Relaxed crystal structures

HgAl2S4 (I-4), relaxed in PBE:
{"group": "I-4", "cell": {"a": 5.631, "c": 10.321}, "sites": [["Hg", "2a", 0, 0, 0], ["Al", "2b", 0, 0, 0.5], ["Al", "2c", 0, 0.5, 0.25], ["S", "8g", 0.2336, 0.2193, 0.6351]]}

CuAlS2 (I-42d), relaxed in PBE:
{"group": "I-42d", "cell": {"a": 5.334, "c": 10.558}, "sites": [["Cu", "4a", 0, 0, 0], ["Al", "4b", 0, 0, 0.5], ["S", "8d", 0.2564, 0.25, 0.125]]}

ZnAl2S4 (Fd-3m), relaxed in PBE:
{"group": "Fd-3m", "origin": 2, "cell": {"a": 10.087}, "sites": [["Zn", "8a", 0.125, 0.125, 0.125], ["Al", "16d", 0.5, 0.5, 0.5], ["S", "32e", 0.2597, 0.2597, 0.2597]]}

MgAl2S4 (Fd-3m), relaxed in PBE:
{"group": "Fd-3m", "origin": 2, "cell": {"a": 10.242}, "sites": [["Mg", "8a", 0.125, 0.125, 0.125], ["Al", "16d", 0.5, 0.5, 0.5], ["S", "32e", 0.262, 0.262, 0.262]]}

MgAl2CS2 (P-3m1), relaxed in PBE:
{"group": "P-3m1", "cell": {"a": 3.46, "c": 9.212}, "sites": [["Mg", "1a", 0, 0, 0], ["S", "2d", "1/3", "2/3", 0.1593], ["Al", "2d", "1/3", "2/3", 0.3934], ["C", "1b", 0, 0, 0.5]]}

CuZn2AlS4 (I-4), relaxed in PBE:
{"group": "I-4", "cell": {"a": 5.379, "c": 10.76}, "sites": [["Cu", "2a", 0, 0, 0], ["Zn", "2b", 0, 0, 0.5], ["Al", "2c", 0, 0.5, 0.25], ["Zn", "2d", 0, 0.5, 0.75], ["S", "8g", 0.2406, 0.2536, 0.1256]]}

CuBe2AlS4 (I-4), relaxed in PBE:
{"group": "I-4", "cell": {"a": 5.11, "c": 10.1}, "sites": [["Cu", "2a", 0, 0, 0], ["Be", "2b", 0, 0, 0.5], ["Al", "2c", 0, 0.5, 0.25], ["Be", "2d", 0, 0.5, 0.75], ["S", "8g", 0.278, 0.2525, 0.1249]]}

AgAlS2 (P3m1), relaxed in PBE:
{"group": "P3m1", "cell": {"a": 3.543, "c": 6.878}, "sites": [["Al", "1a", 0, 0, 0.01], ["S", "1b", "1/3", "2/3", 0.1909], ["Ag", "1b", "1/3", "2/3", 0.545], ["S", "1c", "2/3", "1/3", 0.8057]]}

Cu2AlBS4 (I-4), relaxed in PBE:
{"group": "I-4", "cell": {"a": 5.154, "c": 9.917}, "sites": [["Cu", "2a", 0, 0, 0], ["Al", "2b", 0, 0, 0.5], ["Cu", "2c", 0, 0.5, 0.25], ["B", "2d", 0, 0.5, 0.75], ["S", "8g", 0.2814, 0.2197, 0.1366]]}

AlPS (P213), relaxed in PBE:
{"group": "P2_13", "cell": {"a": 5.917}, "sites": [["Al", "4a", -0.0088, -0.0088, -0.0088], ["P", "4a", 0.3927, 0.3927, 0.3927], ["S", "4a", 0.6024, 0.6024, 0.6024]]}

Cu5Al2B3S10 (C222), relaxed in PBE:
{"group": "C222", "cell": {"a": 24.427, "b": 5.03, "c": 5.211}, "sites": [["B", "2a", 0, 0, 0], ["Cu", "2c", 0.5, 0, 0.5], ["Al", "4e", 0.6015, 0, 0], ["Cu", "4f", 0.1034, 0, 0.5], ["B", "4f", 0.7054, 0, 0.5], ["Cu", "4e", 0.2019, 0, 0], ["S", "8l", 0.0464, 0.2162, 0.222], ["S", "8l", 0.1582, 0.7124, 0.2774], ["S", "4k", 0.25, 0.25, 0.2973]]}

Be4AlPS4 (Imm2), relaxed in PBE:
{"group": "Imm2", "cell": {"a": 3.562, "b": 17.77, "c": 4.98}, "sites": [["Al", "2a", 0, 0, 0.975], ["P", "2b", 0, 0.5, 0.7598], ["Be", "4d", 0, 0.2029, -0.022], ["Be", "4d", 0, 0.3952, -0.0293], ["S", "4d", 0, 0.1088, 0.715], ["S", "4d", 0, 0.2982, 0.721]]}

Be4AlPS4 (P21), relaxed in PBE:
{"group": "P2_1", "cell": {"a": 7.938, "b": 5.011, "c": 7.918, "beta": 89.89}, "sites": [["Al", "2a", 0.0499, 0, 0.8517], ["Be", "2a", 0.2592, 0.9979, 0.256], ["Be", "2a", 0.4547, 0.0038, 0.6485], ["Be", "2a", 0.639, 0.0037, 0.0494], ["Be", "2a", 0.8447, -0.0024, 0.4521], ["P", "2a", 0.1752, 0.2508, 0.0585], ["S", "2a", 0.3523, 0.2499, 0.4537], ["S", "2a", 0.5488, 0.2491, 0.846], ["S", "2a", 0.7355, 0.2377, 0.2587], ["S", "2a", 0.9452, 0.2657, 0.6349]]}
